Relaxed structures: P63/mcm Zr5Al3C(10-10) on F-43m GaP(100)

2 cells of Zr5Al3C(10-10) on 6 of GaP(100), with [0001] along [001]; the film is strained by −1.8% and −3.2% in the plane and +1.8% along its normal. The learned potential PET-MAD placed the film on the substrate, for up to three pairs of terminations. DFT then relaxed up to 6 Å on each side of the interface, with the rest of the substrate held and the rest of the film rigid, and the same atoms of each slab alone.

The interface (24 Al, 8 C, 42 Ga, 42 P and 40 Zr atoms), relaxed in r2SCAN+rVV10:
156
Lattice="3.8427 3.8427 0 -11.5282 11.5282 0 0 0 44.8" pbc="T T F"
Ga 1.922 1.923 6.705
Ga -1.921 5.766 6.705
Ga -5.764 9.608 6.705
P -1.916 3.591 6.836
P 1.925 4.096 6.835
P -5.759 7.434 6.836
P -1.918 7.939 6.835
P -9.601 11.277 6.836
P -5.761 11.782 6.835
Ga -3.838 3.842 8.282
Ga 0.003 3.841 8.283
Ga -7.681 7.685 8.282
Ga -3.84 7.684 8.283
Ga -11.523 11.527 8.282
Ga -7.683 11.527 8.283
P 0.007 1.92 9.668
P -3.836 5.762 9.668
P -0.002 5.763 9.666
P -7.679 9.605 9.668
P -3.845 9.605 9.666
P -7.687 13.448 9.666
Ga -1.92 1.922 11.015
Ga -5.763 5.765 11.015
Ga -1.917 5.763 11.022
Ga -9.605 9.607 11.015
Ga -5.759 9.606 11.022
Ga -9.602 13.449 11.022
P -1.921 3.843 12.375
P 1.921 3.843 12.375
P -5.764 7.685 12.375
P -1.921 7.685 12.375
P -9.607 11.528 12.375
P -5.764 11.528 12.375
Ga 0 0 13.734
Ga -3.843 3.843 13.734
Ga 0 3.843 13.734
Ga -7.685 7.685 13.734
Ga -3.843 7.685 13.734
Ga -7.685 11.528 13.734
P 0 1.921 15.093
P -3.843 5.764 15.093
P 0 5.764 15.093
P -7.685 9.607 15.093
P -3.843 9.607 15.093
P -7.685 13.45 15.093
Ga -1.921 1.921 16.451
Ga 1.921 1.921 16.451
Ga -5.764 5.764 16.451
Ga -1.921 5.764 16.451
Ga -9.607 9.607 16.451
Ga -5.764 9.607 16.451
P -1.921 3.843 17.81
P 1.921 3.843 17.81
P -5.764 7.685 17.81
P -1.921 7.685 17.81
P -9.607 11.528 17.81
P -5.764 11.528 17.81
Ga -7.685 7.685 19.132
Ga -3.829 7.704 19.119
Ga -7.699 11.51 19.118
Ga 0.001 0.101 19.206
Ga -0.001 3.844 19.229
Ga 0 7.588 19.206
P -3.862 5.757 20.391
P -7.668 13.459 20.388
P -7.727 9.6 20.474
P -3.802 9.614 20.476
P 0.118 2.003 20.685
P -0.12 5.686 20.686
Ga -5.765 9.608 21.727
Ga -5.67 5.808 21.771
Ga -5.86 13.41 21.768
Ga -2.178 5.718 21.949
Ga -9.351 13.509 21.948
Ga -0.757 2.592 22.824
Ga 0.75 5.092 22.825
P -1.873 7.741 23.089
P -9.652 11.482 23.079
P -5.881 7.725 23.175
P -5.653 11.492 23.175
Ga -3.739 8.73 23.949
P 2.401 3.249 24.012
P -2.39 4.453 24.014
Ga -7.795 10.488 23.951
Al 0.729 1 24.905
Al -0.771 6.636 24.916
Zr 0.003 3.833 25.224
Zr 1.913 5.769 25.207
Al -4.936 6.771 25.195
Zr -3.847 11.529 25.223
Al -6.599 12.446 25.195
Zr -5.767 9.606 25.511
Zr -3.134 5.087 26.437
Zr -2.554 8.339 26.426
Zr -8.985 10.868 26.428
Zr -8.409 14.117 26.438
Al -1.447 3.368 27.824
Al 1.438 4.313 27.825
Zr 0.6 1.28 27.927
Zr -0.613 6.399 27.928
Al -7.288 9.104 27.888
Al -4.25 10.105 27.888
C -4.798 4.824 28.031
C -2.881 6.732 28.026
Zr -5.136 7.088 28.016
Zr -6.404 12.12 28.016
C -8.661 12.475 28.027
C -6.743 14.383 28.032
Zr -3.162 5.086 29.623
Zr -2.588 8.366 29.63
Zr -8.953 10.841 29.631
Zr -8.379 14.121 29.624
Zr -0.004 3.841 30.353
Zr 1.916 5.763 30.399
Zr -5.769 9.605 30.353
Zr -3.848 11.527 30.399
Al 0.785 1.151 30.859
Al -0.8 6.527 30.858
Al -4.979 6.915 30.859
Al -6.565 12.291 30.858
Al 2.084 3.644 32.329
Al -2.093 4.036 32.334
Al -3.68 9.408 32.329
Al -7.857 9.8 32.334
Zr -2.888 6.724 32.838
Zr -0.965 8.643 32.791
Zr -8.652 12.488 32.838
Zr -6.729 14.407 32.791
Zr -0.3 2.207 33.588
Zr 0.292 5.471 33.588
Zr -6.064 7.971 33.588
Zr -5.472 11.235 33.588
Zr 2.265 3.482 35.233
C -0.006 3.839 35.206
Zr -2.273 4.197 35.236
C 1.916 5.76 35.211
Zr -3.499 9.246 35.233
C -5.77 9.603 35.206
Zr -8.037 9.962 35.236
C -3.848 11.524 35.211
Al -4.404 6.279 35.263
Al -1.37 7.163 35.266
Al -10.168 12.043 35.263
Al -7.134 12.927 35.266
Zr -0.292 2.207 36.82
Zr 0.292 5.472 36.819
Zr -6.056 7.971 36.82
Zr -5.472 11.236 36.819
Zr -4.805 4.807 37.712
Zr -2.892 6.715 37.669
Zr -10.569 10.571 37.712
Zr -8.656 12.479 37.669
Al 2.061 3.681 38.166
Al -2.073 3.986 38.163
Al -3.703 9.445 38.166
Al -7.837 9.75 38.163

The strained slab of P63/mcm Zr5Al3C(10-10) alone (24 Al, 8 C and 40 Zr atoms), relaxed in r2SCAN+rVV10:
72
Lattice="3.8427 3.8427 0 -11.5282 11.5282 0 0 0 26.88" pbc="T T F"
Al 0.817 1.137 6.856
Al -0.873 6.51 6.859
Al -4.921 6.927 6.858
Al -6.613 12.299 6.857
Zr 1.899 5.783 7.214
Zr -3.848 11.522 7.213
Zr 0.002 3.828 7.454
Zr -5.778 9.61 7.455
Zr -3.197 5.084 8.197
Zr -2.59 8.361 8.197
Zr -8.959 10.849 8.197
Zr -8.356 14.124 8.197
Zr 0.623 1.333 9.813
Al -1.584 3.366 9.767
Al 1.565 4.322 9.766
Zr -0.643 6.352 9.812
C -2.893 6.723 9.797
Zr -5.142 7.096 9.813
C -0.972 8.645 9.797
Al -7.35 9.127 9.767
Al -4.199 10.084 9.767
Zr -6.408 12.114 9.812
C -8.658 12.486 9.797
C -6.737 14.408 9.794
Zr -3.202 5.091 11.438
Zr -2.585 8.355 11.437
Zr -8.967 10.854 11.437
Zr -8.348 14.12 11.437
Zr -0.009 3.842 12.198
Zr 1.911 5.765 12.245
Zr -5.774 9.606 12.198
Zr -3.853 11.529 12.245
Al 0.78 1.152 12.705
Al -0.805 6.528 12.703
Al -4.984 6.916 12.705
Al -6.569 12.292 12.703
Al 2.079 3.646 14.175
Al -2.098 4.037 14.179
Al -3.685 9.41 14.175
Al -7.862 9.801 14.179
Zr -0.97 8.645 14.636
Zr -6.734 14.409 14.636
Zr -2.893 6.726 14.684
Zr -8.657 12.489 14.684
Zr -0.304 2.208 15.434
Zr 0.287 5.472 15.433
Zr -6.069 7.972 15.434
Zr -5.477 11.236 15.433
Zr 2.26 3.483 17.078
C -0.011 3.84 17.052
Zr -2.278 4.199 17.081
C 1.911 5.761 17.056
Al -4.409 6.28 17.108
Al -1.375 7.164 17.112
Zr -3.503 9.248 17.078
C -5.775 9.604 17.052
Zr -8.042 9.963 17.081
C -3.853 11.525 17.056
Al -10.173 12.044 17.108
Al -7.139 12.928 17.112
Zr -0.297 2.209 18.665
Zr 0.287 5.473 18.665
Zr -6.061 7.973 18.665
Zr -5.477 11.237 18.665
Zr -2.896 6.716 19.515
Zr -8.661 12.48 19.515
Zr -0.967 8.651 19.558
Zr -6.731 14.415 19.558
Al 2.056 3.683 20.012
Al -2.078 3.987 20.009
Al -3.708 9.447 20.012
Al -7.842 9.751 20.009

The interface (24 Al, 8 C, 42 Ga, 42 P and 40 Zr atoms), relaxed in r2SCAN+rVV10:
156
Lattice="3.8427 3.8427 0 -11.5282 11.5282 0 0 0 48" pbc="T T F"
P -1.919 3.831 7.283
P -5.761 7.674 7.283
P -9.604 11.517 7.283
Ga -3.376 3.841 8.976
Ga -0.467 3.842 8.98
Ga -7.219 7.684 8.976
Ga -4.31 7.685 8.98
Ga -11.062 11.527 8.976
Ga -8.153 11.527 8.98
P 0.002 1.92 10.258
P -3.841 5.763 10.258
P 0 5.765 10.258
P -7.683 9.605 10.258
P -3.843 9.608 10.258
P -7.686 13.45 10.258
Ga 1.923 1.947 11.638
Ga 1.922 5.737 11.636
Ga -1.92 5.79 11.638
Ga -5.763 9.632 11.638
Ga -1.92 9.58 11.636
Ga -5.763 13.422 11.636
P -1.922 3.842 12.98
P 1.921 3.842 13.007
P -5.765 7.684 12.98
P -1.922 7.685 13.007
P -9.608 11.527 12.98
P -5.765 11.527 13.007
Ga 0 0 14.347
Ga -3.843 3.843 14.347
Ga 0 3.843 14.347
Ga -7.685 7.685 14.347
Ga -3.843 7.685 14.347
Ga -7.685 11.528 14.347
P 0 1.921 15.705
P -3.843 5.764 15.705
P 0 5.764 15.705
P -7.685 9.607 15.705
P -3.843 9.607 15.705
P -7.685 13.45 15.705
Ga -1.921 1.921 17.064
Ga 1.921 1.921 17.064
Ga -5.764 5.764 17.064
Ga -1.921 5.764 17.064
Ga -9.607 9.607 17.064
Ga -5.764 9.607 17.064
P -1.921 3.843 18.422
P 1.921 3.843 18.422
P -5.764 7.685 18.422
P -1.921 7.685 18.422
P -9.607 11.528 18.422
P -5.764 11.528 18.422
Ga 0 0 19.781
Ga -3.843 3.843 19.781
Ga 0 3.843 19.781
Ga -7.685 7.685 19.781
Ga -3.843 7.685 19.781
Ga -7.685 11.528 19.781
P 0.058 1.929 21.093
P -3.913 5.758 21.089
P -0.002 5.764 21.134
P -7.691 9.606 21.179
P -3.854 9.611 21.161
P -7.684 13.444 21.16
Ga -1.839 1.952 22.415
Ga -2.014 5.735 22.401
Ga 1.918 1.947 22.531
Ga -5.764 9.591 22.549
Ga -1.928 9.581 22.531
Ga -5.778 13.46 22.548
P -1.933 3.851 23.768
P 1.979 3.927 23.803
P -1.988 7.596 23.793
P -5.673 7.648 23.929
P -5.771 11.524 23.948
P -9.716 11.56 23.922
Ga -0.014 4.504 24.979
Ga -0.003 7.044 24.997
Ga -7.609 7.617 25.234
Ga -7.78 11.554 25.224
Ga 3.727 3.836 25.414
Ga -3.73 7.708 25.4
P 0.376 2.92 26.648
P -4.35 4.797 26.637
P -7.679 9.6 26.776
Al -1.696 1.907 27.624
Al -2.294 5.824 27.625
Al -3.942 11.216 27.731
Al -7.773 11.841 27.726
Zr -4.918 6.927 27.943
Zr 2.71 2.93 28.015
Zr -2.842 8.636 28.018
Zr -10.616 12.345 28.002
Zr -0.357 4.163 28.96
Zr 0.21 7.406 28.957
Zr -6.154 9.908 28.991
Zr -5.527 13.18 28.964
Al 1.285 2.435 30.477
Al -5.266 5.311 30.47
Zr 2.189 5.416 30.53
Zr -2.332 6.157 30.533
Al -4.438 8.219 30.497
Al -7.252 14.857 30.508
C -1.996 3.866 30.568
C -0.074 5.786 30.566
C -7.768 9.622 30.561
Zr -3.57 11.199 30.568
C -5.844 11.553 30.589
Zr -8.117 11.888 30.564
Zr -0.378 4.146 32.18
Zr 0.229 7.423 32.179
Zr -6.137 9.916 32.191
Zr -5.548 13.174 32.192
Zr 2.807 2.902 32.941
Zr -2.957 8.666 32.941
Zr 0.885 0.983 32.988
Zr -4.879 6.747 32.988
Al 2.011 5.588 33.446
Al -2.168 5.977 33.447
Al -3.753 11.352 33.446
Al -7.932 11.741 33.447
Al 0.718 3.098 34.922
Al -0.868 8.47 34.917
Al -5.046 8.862 34.922
Al -6.632 14.234 34.917
Zr -1.996 3.862 35.379
Zr -0.077 5.786 35.426
Zr -7.76 9.626 35.379
Zr -5.841 11.55 35.426
Zr 3.104 4.533 36.176
Zr -3.252 7.032 36.177
Zr -2.66 10.297 36.176
Zr -9.016 12.797 36.177
C 0.885 0.979 37.799
C 2.806 2.9 37.795
Zr 0.538 3.259 37.824
C -4.879 6.743 37.799
Zr -0.687 8.308 37.821
C -2.958 8.665 37.795
Zr -5.226 9.023 37.824
Zr -6.451 14.072 37.821
Al -1.592 5.341 37.851
Al 1.442 6.225 37.855
Al -7.356 11.105 37.851
Al -4.322 11.989 37.855
Zr 3.103 4.534 39.407
Zr -3.245 7.033 39.408
Zr -2.661 10.298 39.407
Zr -9.009 12.797 39.408
Zr -1.993 3.869 40.301
Zr -0.08 5.776 40.258
Zr -7.757 9.633 40.301
Zr -5.844 11.54 40.258
Al 0.739 3.048 40.752
Al -0.891 8.507 40.754
Al -5.026 8.812 40.752
Al -6.655 14.271 40.754
